Relaxed crystal structures

Ag(C3H4N2)2(BF4) (P-1), relaxed in r2SCAN+D4:
{"group": "P-1", "cell": {"a": 5.174, "b": 7.877, "c": 12.488, "alpha": 78.18, "beta": 88.29, "gamma": 89.94}, "sites": [["Ag", "1a", 0, 0, 0], ["Ag", "1g", 0, 0.5, 0.5], ["B", "2i", 0.0679, 0.1083, 0.6983], ["C", "2i", 0.3162, 0.3058, 0.0301], ["C", "2i", 0.3444, 0.3226, 0.9179], ["C", "2i", 0.3528, 0.343, 0.3299], ["C", "2i", 0.4908, 0.5332, 0.6374], ["C", "2i", 0.4688, 0.1857, 0.3704], ["C", "2i", 0.4675, 0.7879, 0.9271], ["N", "2i", 0.2924, 0.6097, 0.5808], ["N", "2i", 0.3213, 0.7806, 0.5769], ["N", "2i", 0.3171, 0.8256, 0.0077], ["N", "2i", 0.4346, 0.7569, 0.1011], ["H", "2i", 0.1604, 0.3535, 0.0744], ["H", "2i", 0.2264, 0.3831, 0.8512], ["H", "2i", 0.1798, 0.3639, 0.2836], ["H", "2i", 0.1889, 0.8647, 0.5387], ["H", "2i", 0.4204, 0.0555, 0.3639], ["H", "2i", 0.3547, 0.7726, 0.1736], ["H", "2i", 0.414, 0.8318, 0.8433], ["H", "2i", 0.5097, 0.3943, 0.6511], ["F", "2i", 0.042, 0.0979, 0.5875], ["F", "2i", 0.0221, 0.0443, 0.234], ["F", "2i", 0.0791, 0.7503, 0.2806], ["F", "2i", 0.328, 0.1356, 0.7167]]}

GaBCH3F3 (P-3m1), relaxed in r2SCAN+D4:
{"group": "P-3m1", "cell": {"a": 5.513, "c": 9.682}, "sites": [["Ga", "2d", "2/3", "1/3", 0.1235], ["B", "2d", "1/3", "2/3", 0.1864], ["C", "2d", "1/3", "2/3", 0.3497], ["F", "6i", 0.196, 0.392, 0.1255], ["H", "6i", 0.4398, 0.8796, 0.3911]]}

C2H6B2F2 (P-1), relaxed in r2SCAN+D4:
{"group": "P-1", "cell": {"a": 6.851, "b": 5.282, "c": 3.934, "alpha": 102.27, "beta": 55.93, "gamma": 98.75}, "sites": [["B", "2i", 0.1246, -0.0158, -0.0012], ["F", "2i", 0.1734, 0.1792, 0.2292], ["C", "2i", 0.2908, 0.7532, -0.2332], ["H", "2i", 0.4564, 0.7888, -0.2485], ["H", "2i", 0.1972, 0.589, -0.0637], ["H", "2i", 0.3268, 0.6853, 0.4555]]}

(BF3)(SeOF2)(CF4)2 (P1), relaxed in r2SCAN+D4:
{"group": "P1", "cell": {"a": 7.855, "b": 5.991, "c": 7.976, "alpha": 70.86, "beta": 48.03, "gamma": 70.44}, "sites": [["Se", "1a", 0.0201, 0.0885, 0.0247], ["O", "1a", 0.7542, 0.1042, 0.1516], ["F", "1a", 0.1125, 0.7816, 0.075], ["F", "1a", 0.1567, 0.0715, 0.7429], ["B", "1a", 0.4904, 0.4669, 0.5088], ["F", "1a", 0.2694, 0.5596, 0.6446], ["F", "1a", 0.567, 0.262, 0.584], ["F", "1a", 0.6335, 0.5773, 0.303], ["C", "1a", 0.2628, 0.2669, 0.2479], ["F", "1a", 0.3008, 0.4091, 0.3128], ["F", "1a", 0.0395, 0.314, 0.3409], ["F", "1a", 0.3156, 0.0409, 0.3134], ["F", "1a", 0.3901, 0.308, 0.0228], ["C", "1a", 0.7351, 0.7199, 0.7111], ["F", "1a", 0.5869, 0.8254, 0.8954], ["F", "1a", 0.6279, 0.7165, 0.6356], ["F", "1a", 0.8147, 0.4981, 0.7611], ["F", "1a", 0.9101, 0.8397, 0.5503]]}

(BF3)(SOF2)(CF4)2 (P1), relaxed in r2SCAN+D4:
{"group": "P1", "cell": {"a": 7.722, "b": 6.117, "c": 7.763, "alpha": 70.23, "beta": 48.7, "gamma": 69.88}, "sites": [["S", "1a", 0.0164, 0.0594, 0.0308], ["O", "1a", 0.7756, 0.0877, 0.1358], ["F", "1a", 0.104, 0.7809, 0.0669], ["F", "1a", 0.156, 0.0713, 0.7591], ["B", "1a", 0.5001, 0.4666, 0.4976], ["F", "1a", 0.2824, 0.5693, 0.6379], ["F", "1a", 0.5732, 0.2567, 0.5719], ["F", "1a", 0.6444, 0.5723, 0.2861], ["C", "1a", 0.2625, 0.2666, 0.2488], ["F", "1a", 0.3094, 0.4004, 0.3128], ["F", "1a", 0.0362, 0.3193, 0.3466], ["F", "1a", 0.3155, 0.0422, 0.3156], ["F", "1a", 0.3859, 0.3099, 0.0201], ["C", "1a", 0.735, 0.7199, 0.7135], ["F", "1a", 0.5814, 0.8289, 0.8966], ["F", "1a", 0.6328, 0.7133, 0.6292], ["F", "1a", 0.8118, 0.5024, 0.7743], ["F", "1a", 0.9129, 0.8347, 0.5513]]}

(BF3)(CF4)2(SeF4) (P1), relaxed in r2SCAN+D4:
{"group": "P1", "cell": {"a": 8.576, "b": 4.712, "c": 8.802, "alpha": 76.39, "beta": 51.88, "gamma": 76.66}, "sites": [["Se", "1a", 0.0401, 0.1205, 0.8673], ["F", "1a", 0.1746, 0.193, 0.9474], ["F", "1a", 0.8665, 1.1113, 0.8201], ["F", "1a", 0.8486, 0.0605, 0.1081], ["F", "1a", 0.1438, 0.5987, 0.1601], ["B", "1a", 0.4544, 0.6137, 0.3916], ["F", "1a", 0.4321, 0.3669, 0.5074], ["F", "1a", 0.6262, 0.1235, 0.6858], ["F", "1a", 0.5999, 0.6253, 0.2057], ["C", "1a", 0.188, 0.3652, 0.2496], ["F", "1a", 0.1996, 0.4553, 0.3758], ["F", "1a", 0.047, 0.1891, 0.3468], ["F", "1a", 0.3312, -0.1496, 0.4657], ["F", "1a", 0.3612, 0.2249, 0.1234], ["C", "1a", 0.6276, 0.8357, 0.7135], ["F", "1a", 0.5668, 0.7334, 0.8926], ["F", "1a", 0.5058, 0.7691, 0.6837], ["F", "1a", 0.9989, 0.4946, 0.8276], ["F", "1a", 0.81, 0.713, 0.5884]]}

(BF3)(SOClF)(CF4)2 (P1), relaxed in r2SCAN+D4:
{"group": "P1", "cell": {"a": 8.286, "b": 5.686, "c": 9.065, "alpha": 69.41, "beta": 43.52, "gamma": 69.41}, "sites": [["S", "1a", 0.9819, 0.1151, 0.0114], ["O", "1a", 0.731, 0.1467, 0.197], ["F", "1a", 0.0938, 0.887, 0.093], ["Cl", "1a", 0.0492, -0.0902, 0.8166], ["B", "1a", 0.5185, 0.4388, 0.4695], ["F", "1a", 0.3302, 0.5041, 0.4972], ["F", "1a", 0.5224, 0.249, 0.6025], ["F", "1a", 0.6934, 0.5737, 0.3223], ["C", "1a", 0.2232, 0.2828, 0.2411], ["F", "1a", 0.3303, 0.4595, 0.1931], ["F", "1a", -0.0009, 0.3113, 0.4266], ["F", "1a", 0.3311, 0.0553, 0.2582], ["F", "1a", 0.2306, 0.3068, 0.0851], ["C", "1a", 0.7292, 0.7191, 0.7211], ["F", "1a", 0.6126, 0.8848, 0.854], ["F", "1a", 0.5864, 0.6692, 0.719], ["F", "1a", 0.8072, 0.5059, 0.7888], ["F", "1a", 0.9118, 0.8123, 0.5234]]}

(BF3)(CF4)2(ClO2F) (P1), relaxed in r2SCAN+rVV10:
{"group": "P1", "cell": {"a": 7.566, "b": 5.733, "c": 7.651, "alpha": 77.24, "beta": 50, "gamma": 70.41}, "sites": [["Cl", "1a", -0.0291, 0.0935, 0.0285], ["O", "1a", 0.7846, 0.0109, 0.078], ["O", "1a", 0.1001, 0.9299, 0.104], ["F", "1a", 0.1817, 0.0531, 0.7359], ["B", "1a", 0.442, 0.4768, 0.562], ["F", "1a", 0.2254, 0.5256, 0.7577], ["F", "1a", 0.5927, 0.2595, 0.5305], ["F", "1a", 0.5101, 0.6408, 0.3965], ["C", "1a", 0.2549, 0.3029, 0.2183], ["F", "1a", 0.3016, 0.4445, 0.2928], ["F", "1a", 0.0439, 0.4112, 0.2648], ["F", "1a", 0.2523, 0.0852, 0.319], ["F", "1a", 0.4218, 0.2784, -0.0059], ["C", "1a", 0.7399, 0.692, 0.7465], ["F", "1a", 0.592, 0.7522, 0.9634], ["F", "1a", 0.6171, 0.725, 0.6702], ["F", "1a", 0.8577, 0.4548, 0.7245], ["F", "1a", 0.8926, 0.8306, 0.6259]]}

(CO2)(BF3)(CF4)(ClO2F)2 (C2), relaxed in r2SCAN+D4:
{"group": "C2", "cell": {"a": 7.849, "b": 12.931, "c": 6.056, "beta": 80.68}, "sites": [["Cl", "4c", 0.1818, 0.272, 0.1641], ["F", "4c", 0.9961, 0.1977, 0.2365], ["O", "4c", 0.1492, -0.0055, -0.0491], ["O", "4c", 0.1914, 0.3221, 0.3722], ["C", "2a", 0, 0.9958, 0], ["O", "4c", 0.1902, 0.695, -0.1004], ["B", "2b", 0, -0.1185, 0.5], ["F", "2b", 0, -0.017, 0.5], ["F", "4c", -0.0597, 0.8315, 0.6854], ["C", "2b", 0, 0.561, 0.5], ["F", "4c", 0.0438, 0.5018, 0.6608], ["F", "4c", 0.8672, 0.6197, 0.5831]]}

SiB2C4SOClF27 (P1), relaxed in r2SCAN+D4:
{"group": "P1", "cell": {"a": 7.971, "b": 11.161, "c": 8.358, "alpha": 108, "beta": 62.92, "gamma": 71.58}, "sites": [["S", "1a", 1.0207, 0.0864, -0.018], ["O", "1a", 0.7872, 0.1784, 0.1614], ["F", "1a", 0.1497, 1.0257, 0.0682], ["Cl", "1a", 0.0815, 0.8818, 0.7942], ["Si", "1a", 0.946, 0.5506, 0.0272], ["F", "1a", 0.0322, 0.6036, 0.8714], ["F", "1a", -0.0338, 0.4016, 0.9099], ["F", "1a", 0.6949, 0.6745, 0.2207], ["F", "1a", 0.0872, 0.5271, 0.109], ["B", "1a", 0.6083, 0.4535, 0.4314], ["F", "1a", 0.4642, 0.5068, 0.398], ["F", "1a", 0.5513, 0.4314, 0.5886], ["F", "1a", 0.8081, 0.4328, 0.3157], ["B", "1a", 0.5134, 0.9823, 0.4776], ["F", "1a", 0.3158, 0.0586, 0.5265], ["F", "1a", 0.5284, 0.9416, 0.6049], ["F", "1a", 0.694, 0.9479, 0.305], ["C", "1a", 0.2781, 0.2586, 0.3255], ["F", "1a", 0.296, 0.331, 0.2257], ["F", "1a", 1.074, 0.2834, 0.4266], ["F", "1a", 0.3134, 0.3071, 0.4659], ["F", "1a", 0.4268, 0.1137, 0.1852], ["C", "1a", 0.2059, 0.762, 0.2371], ["F", "1a", 0.2674, 0.8579, 0.2773], ["F", "1a", 0.9991, 0.8193, 0.4032], ["F", "1a", 0.3429, 0.6353, 0.2003], ["F", "1a", 0.2126, 0.7377, 0.068], ["C", "1a", 0.7168, 0.6881, 0.742], ["F", "1a", 0.6553, 0.817, 0.8896], ["F", "1a", 0.5794, 0.7114, 0.691], ["F", "1a", 0.7055, 0.5994, 0.8171], ["F", "1a", 0.9234, 0.6231, 0.5715], ["C", "1a", 0.6616, 0.2065, 0.7231], ["F", "1a", 0.6245, 0.3353, 0.8431], ["F", "1a", 0.4794, 0.2289, 0.7365], ["F", "1a", 0.7061, 0.1163, 0.7898], ["F", "1a", 0.8316, 0.1436, 0.5226]]}
